Relaxed structures: C2/m ZnV2O6(10-1) on P63mc CdSe(10-10)

2 cells of ZnV2O6(10-1) on 2 of CdSe(10-10), with [010] along [0001]; the film is strained by +0.8% and −3.6% in the plane and +0.8% along its normal. The learned potential PET-MAD placed the film on the substrate, for up to three pairs of terminations. DFT then relaxed up to 6 Å on each side of the interface, with the rest of the substrate held and the rest of the film rigid, and the same atoms of each slab alone.

The interface (24 Cd, 72 O, 24 Se, 24 V and 12 Zn atoms), relaxed in r2SCAN+rVV10:
156
Lattice="0 7.0487 0 -8.6569 0 0 0 0 53.76" pbc="T T F"
Se -6.494 4.154 7.15
Se -2.165 4.154 7.15
Cd -6.49 6.536 7.987
Cd -2.161 6.536 7.987
Cd -4.328 3.524 8.499
Cd 0 3.524 8.499
Se -8.656 0.805 8.618
Se -4.327 0.805 8.618
Se -4.329 4.354 11.052
Se -0.001 4.354 11.052
Cd -8.656 7.003 11.138
Cd -4.328 7.003 11.138
Se -6.493 0.87 12.33
Se -2.164 0.87 12.33
Cd -6.493 3.523 12.33
Cd -2.164 3.523 12.33
Se -6.493 4.394 14.829
Se -2.164 4.394 14.829
Cd -6.493 7.047 14.829
Cd -2.164 7.047 14.829
Se -4.329 0.87 16.079
Se 0 0.87 16.079
Cd -4.329 3.523 16.079
Cd 0 3.523 16.079
Se -4.329 4.394 18.578
Se 0 4.394 18.578
Cd -4.329 7.047 18.578
Cd 0 7.047 18.578
Se -6.493 0.87 19.827
Se -2.164 0.87 19.827
Cd -6.493 3.523 19.827
Cd -2.164 3.523 19.827
Se -6.493 4.394 22.326
Se -2.164 4.394 22.326
Cd -6.493 7.047 22.326
Cd -2.164 7.047 22.326
Se -4.304 0.921 23.447
Cd -0.003 3.424 23.492
Se -0.048 0.805 23.625
Cd -4.323 3.56 23.581
Cd -4.32 0.002 25.888
Se -0.199 4.51 25.966
Se -4.257 4.437 26.101
Cd -0.136 0.09 26.291
Se -6.495 1.152 26.631
Cd -6.637 3.72 26.986
Cd -2.124 3.255 27.138
Se -2.407 0.737 27.542
O -7.695 5.988 29.03
O -7.755 2.501 29.067
O -5.859 4.165 29.18
O -5.771 0.683 29.448
O -1.616 2.967 29.565
O -1.607 5.807 29.717
V -5.892 6.076 29.844
V -5.791 2.534 29.857
Zn -3.075 0.548 29.979
O -4.151 5.844 30.046
O -4.09 2.452 30.125
Zn -3.049 4.236 30.205
V -0.167 2.592 30.328
V -0.109 6.025 30.358
O -0.165 0.784 30.822
O -8.528 4.293 30.965
O -6.525 2.556 31.342
O -6.591 6.052 31.349
O -2.592 0.721 31.953
O -2.479 4.288 32.076
O -0.54 2.535 32.393
O -0.504 6.061 32.403
O -5.024 0.735 32.921
V -0.418 0.78 32.933
O -4.988 4.29 32.894
V -0.386 4.296 32.961
Zn -6.235 2.532 33.243
Zn -6.235 6.046 33.244
V -3.441 0.747 33.412
O -7.517 0.783 33.49
V -3.43 4.278 33.467
O -7.494 4.276 33.553
O -3.324 2.505 33.965
O -3.315 6.046 33.98
O -1.343 0.787 34.363
O -1.343 4.311 34.363
O -5.834 2.462 35.126
O -5.834 5.986 35.126
O -3.849 0.742 35.507
O -3.849 4.267 35.507
V -3.728 2.538 36.039
O -8.314 2.597 35.977
O -8.314 6.121 35.977
V -3.728 6.062 36.039
Zn -0.919 0.744 36.295
Zn -0.919 4.268 36.295
V -6.758 2.476 36.547
V -6.758 6 36.547
O -2.17 2.423 36.607
O -2.17 5.948 36.607
O -6.633 0.746 37.078
O -6.633 4.27 37.078
O -4.649 2.549 37.462
O -4.649 6.073 37.462
O -0.483 0.7 38.225
O -0.483 4.224 38.225
O -7.155 2.504 38.606
O -7.155 6.029 38.606
V -7.034 0.776 39.138
O -2.963 0.835 39.076
V -7.034 4.3 39.138
O -2.963 4.359 39.076
Zn -4.224 2.506 39.394
Zn -4.224 6.03 39.394
V -1.407 0.714 39.646
V -1.407 4.238 39.646
O -5.476 0.661 39.706
O -5.476 4.186 39.706
O -1.282 2.508 40.177
O -1.282 6.033 40.177
O -7.954 0.787 40.561
O -7.954 4.311 40.561
O -3.789 2.462 41.324
O -3.789 5.986 41.324
O -1.816 0.736 41.704
O -1.816 4.261 41.704
O -6.28 2.495 42.171
V -1.694 2.49 42.226
O -6.28 6.019 42.171
V -1.694 6.014 42.226
Zn -7.543 0.726 42.453
Zn -7.543 4.25 42.453
V -4.727 2.483 42.749
V -4.727 6.007 42.749
O -0.13 2.506 42.77
O -0.13 6.031 42.77
O -4.596 0.721 43.293
O -4.596 4.245 43.293
O -2.595 2.513 43.654
O -2.595 6.037 43.654
O -7.266 0.716 44.368
O -7.266 4.241 44.368
O -5.111 2.47 44.787
O -5.111 5.994 44.787
V -4.965 0.697 45.37
V -4.965 4.221 45.37
Zn -1.951 2.812 45.497
Zn -1.951 6.337 45.497
O -0.992 1.054 45.694
O -0.992 4.579 45.694
V -7.889 0.772 45.898
V -7.889 4.297 45.898
O -3.478 0.538 46.061
O -3.478 4.063 46.061
O -7.964 2.693 46.452
O -7.964 6.217 46.452
O -6.059 0.874 46.638
O -6.059 4.399 46.638

The strained slab of C2/m ZnV2O6(10-1) alone (72 O, 24 V and 12 Zn atoms), relaxed in r2SCAN+rVV10:
108
Lattice="0 7.0487 0 -8.6569 0 0 0 0 30.72" pbc="T T F"
O -7.717 2.674 6.563
O -7.717 6.198 6.563
O -5.802 0.969 6.739
O -5.802 4.493 6.74
O -1.641 2.356 7.165
O -1.641 5.878 7.165
V -5.885 2.568 7.3
V -5.885 6.093 7.3
O -4.13 2.869 7.527
O -4.13 6.393 7.526
Zn -3.171 1.097 7.712
Zn -3.171 4.621 7.712
V -0.144 2.513 7.843
V -0.144 6.037 7.842
O -8.649 0.759 8.424
O -8.648 4.284 8.424
O -6.512 2.515 8.832
O -6.511 6.04 8.832
O -2.509 0.781 9.552
O -2.509 4.305 9.551
O -0.504 2.533 9.912
O -0.504 6.057 9.912
O -4.983 0.763 10.427
O -4.983 4.286 10.427
V -0.382 0.777 10.458
V -0.382 4.301 10.458
Zn -6.223 2.538 10.748
Zn -6.223 6.062 10.749
O -7.481 0.762 11.028
V -3.416 0.755 10.976
O -7.481 4.287 11.029
V -3.416 4.279 10.976
O -3.3 2.523 11.5
O -3.301 6.047 11.5
O -1.322 0.795 11.88
O -1.322 4.32 11.88
O -5.814 2.47 12.643
O -5.814 5.995 12.643
O -3.829 0.751 13.024
O -3.829 4.275 13.024
O -8.293 2.606 13.495
O -8.293 6.13 13.495
V -3.708 2.547 13.556
V -3.708 6.071 13.556
Zn -0.898 0.752 13.812
Zn -0.898 4.276 13.812
O -2.15 2.432 14.125
V -6.737 2.485 14.064
V -6.737 6.009 14.064
O -2.15 5.956 14.125
O -6.612 0.754 14.596
O -6.612 4.279 14.596
O -4.628 2.558 14.979
O -4.628 6.082 14.979
O -0.463 0.708 15.742
O -0.463 4.233 15.742
O -7.135 2.513 16.123
O -7.135 6.037 16.123
O -2.942 0.843 16.594
O -2.942 4.368 16.594
V -7.014 0.785 16.655
V -7.014 4.309 16.655
Zn -4.204 2.514 16.912
Zn -4.204 6.039 16.912
O -5.456 0.67 17.224
V -1.386 0.722 17.163
O -5.456 4.194 17.224
V -1.386 4.247 17.163
O -1.261 2.517 17.695
O -1.261 6.041 17.695
O -7.934 0.795 18.078
O -7.934 4.32 18.078
O -3.768 2.47 18.841
O -3.768 5.995 18.841
O -1.795 0.745 19.221
O -1.795 4.269 19.221
O -6.26 2.503 19.689
V -1.674 2.498 19.744
O -6.26 6.028 19.689
V -1.674 6.023 19.744
Zn -7.523 0.734 19.971
Zn -7.523 4.258 19.971
V -4.706 2.491 20.267
O -0.109 2.515 20.288
V -4.706 6.016 20.267
O -0.109 6.039 20.288
O -4.575 0.729 20.81
O -4.575 4.254 20.81
O -2.574 2.521 21.172
O -2.574 6.045 21.172
O -7.246 0.725 21.885
O -7.246 4.249 21.885
O -5.09 2.478 22.304
O -5.09 6.003 22.304
V -4.944 0.706 22.887
V -4.944 4.23 22.887
Zn -1.93 2.821 23.015
Zn -1.93 6.345 23.015
O -0.972 1.063 23.211
O -0.972 4.587 23.211
V -7.869 0.781 23.415
V -7.869 4.305 23.415
O -3.458 0.547 23.579
O -3.458 4.071 23.579
O -7.944 2.701 23.969
O -7.944 6.226 23.969
O -6.039 0.883 24.155
O -6.039 4.407 24.155
